Relaxed structures: Fm-3m Al(111) on P4/mbm Nb3Si2(111)

8 cells of Al(111) on 1 of Nb3Si2(111), with [12-3] along [01-1]; the film is strained by +4.9% and −2.5% in the plane and −0.6% along its normal. The learned potential PET-MAD placed the film on the substrate, for up to three pairs of terminations. DFT then relaxed up to 6 Å on each side of the interface, with the rest of the substrate held and the rest of the film rigid, and the same atoms of each slab alone.

The interface (48 Al, 30 Nb and 20 Si atoms), relaxed in r2SCAN+rVV10:
98
Lattice="7.5754 0 0 -1.6147 7.4013 0 0 0 40.32" pbc="T T F"
Si 1.17 0.606 6.975
Si 2.639 2.435 6.981
Nb 0.12 2.951 7.583
Si 5.614 4.63 7.575
Nb 4.874 2.226 8.37
Nb 0.231 5.867 8.367
Nb 5.179 7.138 8.446
Nb 3.072 4.527 8.45
Si 2.526 7.118 8.74
Nb 2.152 1.315 9.404
Si 7.088 1.895 9.813
Si 1.025 3.772 9.812
Nb 6.012 4.314 10.241
Si 3.974 5.95 10.462
Nb 5.063 1.049 11.182
Nb 3.253 3.485 11.172
Nb 1.42 5.931 11.183
Nb -1.346 7.18 11.173
Si 2.495 1.041 11.905
Nb 0.472 2.67 12.169
Si 5.451 3.209 12.593
Si -0.607 5.092 12.593
Nb 4.379 5.625 13.034
Si 2.373 7.24 13.31
Nb 6.21 1.1 14.002
Nb 3.446 2.371 14.002
Nb 1.615 4.801 14.002
Nb -0.216 7.23 14.002
Si 0.856 2.361 14.693
Nb 6.426 3.976 14.969
Si 3.834 4.51 15.394
Si 5.351 6.393 15.393
Nb 2.751 6.933 15.847
Si 2.368 1.144 16.164
Nb -0.227 1.127 16.801
Nb 4.589 2.396 16.83
Nb 1.83 3.683 16.804
Nb 0.002 6.114 16.834
Si -0.751 3.659 17.479
Nb 4.799 5.284 17.708
Si 5.359 0.273 18.228
Si 2.234 5.811 18.236
Nb 2.757 0.838 18.737
Si 0.735 2.458 18.932
Nb 5.705 2.447 19.524
Nb 0.182 5.005 19.544
Nb 0.039 0.006 19.651
Nb 2.972 3.67 19.657
Si 5.241 4.92 20.142
Nb 3.24 6.547 20.561
Al 3.825 1.663 21.448
Al 1.21 2.064 21.384
Al 0.637 7.052 21.438
Al 6.631 3.714 21.949
Al 6.306 1.13 21.964
Al 1.522 4.668 21.998
Al 4.001 4.215 22.21
Al 5.822 6.275 22.184
Al 3.048 6.745 23.481
Al 2.328 1.242 23.96
Al 4.914 2.165 24.166
Al 0.132 3.015 24.23
Al 0.378 5.924 24.209
Al 7.202 0.348 24.393
Al 2.637 4.07 24.423
Al 5.39 4.876 24.369
Al 1.348 0.017 26.553
Al 3.987 0.942 26.553
Al 6.626 1.867 26.553
Al 1.69 2.792 26.553
Al 4.329 3.717 26.553
Al -0.608 4.643 26.553
Al 2.031 5.568 26.553
Al 4.67 6.493 26.553
Al 5.633 0.634 28.837
Al 0.696 1.559 28.837
Al 3.335 2.484 28.837
Al 5.974 3.409 28.837
Al 1.038 4.334 28.837
Al 3.677 5.259 28.837
Al -1.26 6.184 28.837
Al 1.379 7.11 28.837
Al 7.255 0.287 31.112
Al 2.318 1.212 31.112
Al 4.957 2.137 31.112
Al 0.021 3.062 31.112
Al 2.66 3.987 31.112
Al 5.299 4.913 31.112
Al 0.362 5.838 31.112
Al 3.001 6.763 31.112
Al 3.95 0.878 33.414
Al 6.589 1.803 33.414
Al 1.652 2.728 33.414
Al 4.291 3.653 33.414
Al -0.645 4.578 33.414
Al 1.994 5.503 33.414
Al 4.632 6.429 33.414
Al -0.304 7.354 33.414

The slab of P4/mbm Nb3Si2(111) alone (30 Nb and 20 Si atoms), relaxed in r2SCAN+rVV10:
50
Lattice="7.5754 0 0 -1.6147 7.4013 0 0 0 26.88" pbc="T T F"
Si 1.17 0.606 6.689
Si 2.639 2.435 6.695
Nb 0.12 2.951 7.297
Si 5.614 4.63 7.289
Nb 4.874 2.226 8.084
Nb 0.231 5.867 8.081
Nb 3.072 4.527 8.164
Nb 5.179 7.138 8.16
Si 2.526 7.118 8.454
Nb 2.152 1.315 9.118
Si 7.088 1.895 9.527
Si 1.025 3.772 9.525
Nb 6.012 4.314 9.955
Si 3.974 5.95 10.175
Nb 5.063 1.049 10.896
Nb 3.253 3.485 10.886
Nb 1.42 5.931 10.897
Nb -1.346 7.18 10.887
Si 2.495 1.041 11.618
Nb 0.472 2.67 11.883
Si 5.451 3.209 12.307
Si -0.607 5.092 12.307
Nb 4.379 5.625 12.748
Si 2.373 7.24 13.024
Nb 6.21 1.1 13.716
Nb 3.446 2.371 13.716
Nb 1.615 4.801 13.716
Nb -0.216 7.23 13.716
Si 0.856 2.361 14.407
Nb 6.426 3.976 14.683
Si 3.84 4.518 15.117
Si 5.346 6.387 15.117
Nb 2.764 6.926 15.553
Si 2.351 1.157 15.853
Nb -0.229 1.113 16.52
Nb 1.844 3.688 16.52
Nb 4.582 2.415 16.561
Nb -0.017 6.11 16.561
Si -0.717 3.627 17.227
Nb 4.806 5.28 17.484
Si 5.332 0.299 17.922
Si 2.21 5.829 17.923
Nb 2.742 0.843 18.364
Si 0.735 2.459 19.043
Nb 5.66 2.492 19.191
Nb 0.137 5.041 19.191
Nb 3.036 3.739 19.262
Nb 5.935 7.339 19.262
Nb 3.241 6.543 20.104
Si 5.263 4.913 20.176

The strained slab of Fm-3m Al(111) alone (48 Al atoms), relaxed in r2SCAN+rVV10:
48
Lattice="7.5754 0 0 -1.6147 7.4013 0 0 0 25.6" pbc="T T F"
Al 5.617 0.615 7.109
Al 0.68 1.54 7.109
Al 3.319 2.465 7.109
Al 5.958 3.39 7.109
Al 1.022 4.315 7.109
Al 3.661 5.241 7.109
Al -1.276 6.165 7.109
Al 1.363 7.091 7.109
Al 7.267 0.312 9.392
Al 2.33 1.237 9.392
Al 4.97 2.162 9.392
Al 0.033 3.087 9.392
Al 2.672 4.012 9.392
Al 5.311 4.937 9.391
Al 0.374 5.862 9.392
Al 3.013 6.788 9.392
Al 3.97 0.919 11.659
Al 6.609 1.844 11.659
Al 1.672 2.77 11.659
Al 4.311 3.695 11.659
Al -0.625 4.62 11.659
Al 2.014 5.545 11.659
Al 4.653 6.47 11.659
Al -0.284 7.395 11.659
Al 5.615 0.611 13.943
Al 0.679 1.536 13.943
Al 3.318 2.461 13.943
Al 5.957 3.386 13.943
Al 1.02 4.311 13.943
Al 3.659 5.237 13.943
Al -1.277 6.162 13.943
Al 1.362 7.087 13.943
Al 7.237 0.264 16.218
Al 2.301 1.189 16.218
Al 4.94 2.114 16.218
Al 0.003 3.04 16.218
Al 2.642 3.965 16.218
Al 5.281 4.89 16.218
Al 0.345 5.815 16.218
Al 2.984 6.74 16.218
Al 3.932 0.855 18.52
Al 6.571 1.78 18.52
Al 1.635 2.705 18.52
Al 4.274 3.63 18.52
Al -0.663 4.556 18.52
Al 1.976 5.481 18.52
Al 4.615 6.406 18.52
Al -0.321 7.331 18.52

The interface (48 Al, 30 Nb and 20 Si atoms), relaxed in r2SCAN+rVV10:
98
Lattice="7.5754 0 0 -1.6147 7.4013 0 0 0 40.32" pbc="T T F"
Nb 3.72 0.053 6.945
Si 1.162 0.592 7.077
Si 2.646 2.441 7.082
Nb 0.099 2.967 7.739
Si 5.621 4.623 7.735
Nb 4.854 2.162 8.496
Nb 0.288 5.899 8.496
Nb 3.08 4.559 8.607
Nb 5.145 7.121 8.606
Si 2.535 7.109 9.298
Nb 2.11 1.347 9.559
Si 7.086 1.897 9.969
Si 1.023 3.773 9.967
Nb 6.02 4.306 10.404
Si 4.027 5.907 10.672
Nb 3.256 3.473 11.329
Nb -1.335 7.18 11.331
Nb 5.087 1.049 11.377
Nb 1.425 5.907 11.377
Si 2.489 1.046 12.077
Nb 0.465 2.676 12.334
Si 5.451 3.209 12.775
Si -0.607 5.092 12.775
Nb 4.379 5.625 13.216
Si 2.373 7.24 13.492
Nb 6.21 1.1 14.183
Nb 3.446 2.371 14.183
Nb 1.615 4.801 14.183
Nb -0.216 7.23 14.183
Si 0.856 2.361 14.875
Nb 6.428 3.976 15.135
Si 3.845 4.508 15.574
Si 5.36 6.395 15.577
Nb 2.768 6.931 16.031
Si 2.362 1.153 16.327
Nb -0.242 1.118 16.979
Nb 4.599 2.372 17.021
Nb 1.839 3.7 16.961
Nb 0.035 6.108 17.012
Si -0.73 3.64 17.652
Nb 4.81 5.291 17.875
Si 5.329 0.265 18.511
Si 2.277 5.822 18.491
Nb 2.697 0.845 18.848
Si 0.725 2.467 19.251
Nb 0.19 5.027 19.647
Nb 5.727 2.478 19.718
Nb 3.036 3.6 19.705
Nb -1.606 7.394 19.802
Si 5.225 4.962 20.333
Al 4.183 0.645 21.41
Al 1.828 2.221 21.793
Al 2.158 5.142 21.841
Al 0.055 6.894 21.884
Al 6.767 1.456 22.084
Al 4.37 3.309 22.109
Al -0.507 4.123 22.089
Al 4.69 6.285 22.238
Al 3.475 2 24.223
Al 1.555 6.689 24.194
Al 0.881 1.156 24.284
Al 6.114 3.024 24.35
Al 1.226 3.896 24.269
Al 3.805 4.862 24.327
Al -1.095 5.798 24.28
Al 5.739 0.312 24.361
Al 2.493 0.857 26.576
Al 5.133 1.782 26.576
Al 0.196 2.707 26.576
Al 2.835 3.633 26.576
Al 5.474 4.558 26.576
Al 0.537 5.483 26.576
Al 3.176 6.408 26.576
Al 5.815 7.333 26.576
Al 4.139 0.549 28.86
Al 6.778 1.474 28.86
Al 1.842 2.399 28.86
Al 4.48 3.324 28.86
Al -0.456 4.249 28.86
Al 2.183 5.175 28.86
Al 4.822 6.1 28.86
Al -0.115 7.025 28.86
Al 5.761 0.202 31.135
Al 0.825 1.127 31.135
Al 3.463 2.052 31.135
Al 6.102 2.977 31.135
Al 1.166 3.903 31.135
Al 3.805 4.828 31.135
Al -1.132 5.753 31.135
Al 1.507 6.678 31.135
Al 2.456 0.793 33.437
Al 5.095 1.718 33.437
Al 0.158 2.643 33.437
Al 2.797 3.568 33.437
Al 5.436 4.493 33.437
Al 0.5 5.419 33.437
Al 3.139 6.344 33.437
Al 5.778 7.269 33.437

The slab of P4/mbm Nb3Si2(111) alone (30 Nb and 20 Si atoms), relaxed in r2SCAN+rVV10:
50
Lattice="7.5754 0 0 -1.6147 7.4013 0 0 0 26.88" pbc="T T F"
Nb 3.72 0.053 6.606
Si 1.162 0.592 6.739
Si 2.646 2.441 6.744
Nb 0.099 2.967 7.401
Si 5.621 4.623 7.397
Nb 4.854 2.162 8.158
Nb 0.288 5.899 8.158
Nb 3.08 4.559 8.269
Nb 5.145 7.121 8.268
Si 2.535 7.109 8.96
Nb 2.11 1.347 9.22
Si 7.086 1.897 9.63
Si 1.023 3.773 9.629
Nb 6.02 4.306 10.066
Si 4.027 5.907 10.333
Nb 5.087 1.049 11.038
Nb 3.256 3.473 10.99
Nb 1.425 5.907 11.038
Nb -1.335 7.18 10.992
Si 2.489 1.046 11.738
Nb 0.465 2.676 11.996
Si 5.451 3.209 12.437
Si -0.607 5.092 12.437
Nb 4.379 5.625 12.878
Si 2.373 7.24 13.153
Nb 6.21 1.1 13.845
Nb 3.446 2.371 13.845
Nb 1.615 4.801 13.845
Nb -0.216 7.23 13.845
Si 0.856 2.361 14.537
Nb 6.419 3.982 14.796
Si 3.833 4.523 15.25
Si 5.339 6.393 15.25
Nb 2.771 6.92 15.69
Si 2.365 1.146 15.942
Nb -0.223 1.104 16.655
Nb 4.593 2.39 16.674
Nb 1.854 3.684 16.655
Nb 0.01 6.105 16.674
Si -0.708 3.621 17.291
Nb 4.82 5.27 17.619
Si 5.312 0.278 18.199
Si 2.226 5.853 18.199
Nb 2.696 0.88 18.414
Si 0.738 2.457 19.098
Nb 5.673 2.572 19.259
Nb 0.062 5.012 19.259
Nb 3.064 3.71 19.372
Nb 5.97 7.318 19.372
Si 5.24 4.931 20.277

The interface (48 Al, 30 Nb and 20 Si atoms), relaxed in r2SCAN+rVV10:
98
Lattice="7.5754 0 0 -1.6147 7.4013 0 0 0 40.32" pbc="T T F"
Si -0.388 3.362 6.929
Nb 1.669 1.712 7.057
Nb 6.538 0.954 7.859
Nb 4.722 3.231 7.923
Nb 1.825 4.508 7.862
Nb -0.783 5.797 7.92
Si 4.127 5.828 8.11
Nb 3.741 0.043 8.779
Si 1.152 0.583 9.225
Si 2.656 2.451 9.229
Nb 0.062 3.003 9.628
Si 5.584 4.654 9.878
Nb 4.877 2.175 10.562
Nb 3.024 4.622 10.575
Nb 0.279 5.873 10.561
Nb 5.069 7.163 10.574
Si 2.5 7.137 11.279
Nb 2.094 1.362 11.575
Si 7.088 1.907 11.995
Si 1.013 3.77 11.994
Nb 5.994 4.324 12.431
Si 3.988 5.94 12.707
Nb 5.06 1.07 13.398
Nb 3.229 3.5 13.398
Nb 1.399 5.93 13.398
Nb -1.366 7.201 13.398
Si 2.471 1.06 14.09
Nb 0.465 2.676 14.366
Si 5.451 3.209 14.807
Si -0.607 5.092 14.807
Nb 4.381 5.623 15.241
Si 2.373 7.242 15.501
Nb 6.212 1.107 16.225
Nb 3.441 2.383 16.197
Nb 1.603 4.815 16.24
Nb -0.223 7.237 16.204
Si 0.853 2.371 16.892
Nb 6.403 3.97 17.185
Si 3.834 4.481 17.615
Si 5.367 6.381 17.593
Nb 2.791 6.952 18.001
Si 2.415 1.155 18.305
Nb -0.17 1.157 18.972
Nb 1.758 3.72 18.971
Nb -0.052 6.139 19.105
Nb 4.504 2.446 19.279
Si -0.786 3.674 19.778
Nb 4.685 5.339 19.891
Si 5.477 0.337 20.338
Si 2.158 5.908 20.312
Al 2.253 1.073 20.764
Al 2.835 3.605 21.582
Al -1.462 6.984 21.678
Al 0.098 2.302 21.78
Al 0.479 5.072 21.919
Al 5.496 4.031 22.123
Al 4.508 1.525 22.199
Al 3.515 6.189 22.353
Al 1.963 1.909 23.901
Al 6.835 1.002 24.097
Al 2.253 4.681 24.226
Al -0.045 6.593 24.198
Al -0.324 3.759 24.28
Al 4.149 0.136 24.408
Al 4.532 2.928 24.397
Al 5.002 5.632 24.412
Al 0.937 0.727 26.579
Al 3.576 1.652 26.579
Al 6.215 2.577 26.579
Al 1.278 3.502 26.579
Al 3.917 4.428 26.579
Al -1.019 5.353 26.579
Al 1.62 6.278 26.579
Al 4.259 7.203 26.579
Al 2.583 0.418 28.863
Al 5.221 1.344 28.863
Al 0.285 2.269 28.863
Al 2.924 3.194 28.863
Al 5.563 4.119 28.863
Al 0.626 5.044 28.863
Al 3.265 5.97 28.863
Al 5.904 6.895 28.863
Al 4.205 0.072 31.138
Al 6.843 0.997 31.138
Al 1.907 1.922 31.138
Al 4.546 2.847 31.138
Al -0.391 3.772 31.138
Al 2.248 4.697 31.138
Al 4.887 5.623 31.138
Al -0.049 6.548 31.138
Al 0.899 0.663 33.44
Al 3.538 1.588 33.44
Al 6.177 2.513 33.44
Al 1.241 3.438 33.44
Al 3.88 4.363 33.44
Al -1.057 5.288 33.44
Al 1.582 6.214 33.44
Al 4.221 7.139 33.44

The slab of P4/mbm Nb3Si2(111) alone (30 Nb and 20 Si atoms), relaxed in r2SCAN+rVV10:
50
Lattice="7.5754 0 0 -1.6147 7.4013 0 0 0 26.88" pbc="T T F"
Si -0.388 3.362 6.691
Nb 1.669 1.712 6.819
Nb 6.538 0.954 7.621
Nb 1.825 4.508 7.624
Nb 4.722 3.231 7.684
Nb -0.783 5.797 7.681
Si 4.127 5.828 7.872
Nb 3.741 0.043 8.541
Si 1.152 0.583 8.987
Si 2.656 2.451 8.991
Nb 0.062 3.003 9.389
Si 5.584 4.654 9.639
Nb 4.877 2.175 10.324
Nb 3.024 4.622 10.337
Nb 0.279 5.873 10.323
Nb 5.069 7.163 10.335
Si 2.5 7.137 11.041
Nb 2.094 1.362 11.337
Si 7.088 1.907 11.757
Si 1.013 3.77 11.756
Nb 5.994 4.324 12.193
Si 3.988 5.94 12.469
Nb 5.06 1.07 13.16
Nb 3.229 3.5 13.16
Nb 1.399 5.93 13.16
Nb -1.366 7.201 13.16
Si 2.471 1.06 13.852
Nb 0.465 2.676 14.127
Si 5.451 3.209 14.569
Si -0.607 5.092 14.569
Nb 4.375 5.629 14.998
Si 2.358 7.252 15.272
Nb 6.217 1.11 15.993
Nb 3.444 2.369 15.97
Nb 1.606 4.791 15.993
Nb -0.216 7.233 15.97
Si 0.903 2.323 16.712
Nb 6.426 3.977 16.923
Si 3.841 4.505 17.347
Si 5.358 6.389 17.347
Nb 2.717 6.963 17.777
Si 2.354 1.154 18.514
Nb 7.281 1.135 18.716
Nb 1.809 3.746 18.716
Nb 4.642 2.403 18.765
Nb 0.008 6.053 18.764
Si -0.742 3.648 19.597
Nb 4.734 5.339 19.572
Si 5.304 0.29 20.209
Si 2.213 5.858 20.209
